Relaxed structures from a DFT study of gaseous GeH3(SiH3); name: (silyl)germane

They can include metastable forms and fragments. An ion may have rearranged or come apart. Learned potentials proposed many of the starting structures.

The cation of GeH3(SiH3) (1 Ge, 6 H and 1 Si atoms, charge +1, doublet), relaxed in ωB97X-D3(BJ):
8
pbc="F F F"
Ge 0.923 0.076 -0.996
H 1.486 -1.33 -0.862
H -0.041 0.359 -2.138
H 1.733 1.233 -0.434
Si -0.917 -0.075 0.991
H -1.472 1.283 0.871
H -0.001 -0.351 2.11
H -1.712 -1.195 0.458

The anion of GeH3(SiH3) (1 Ge, 6 H and 1 Si atoms, charge -1, doublet), relaxed in ωB97X-D3(BJ):
8
pbc="F F F"
Ge 0.995 0.498 -0.594
H 1.78 -0.707 -1.218
H 0.431 1.2 -1.878
H 2.229 1.489 -0.254
Si -1.054 -0.55 0.565
H -1.692 0.698 1.122
H -0.376 -1.163 1.765
H -2.312 -1.465 0.492
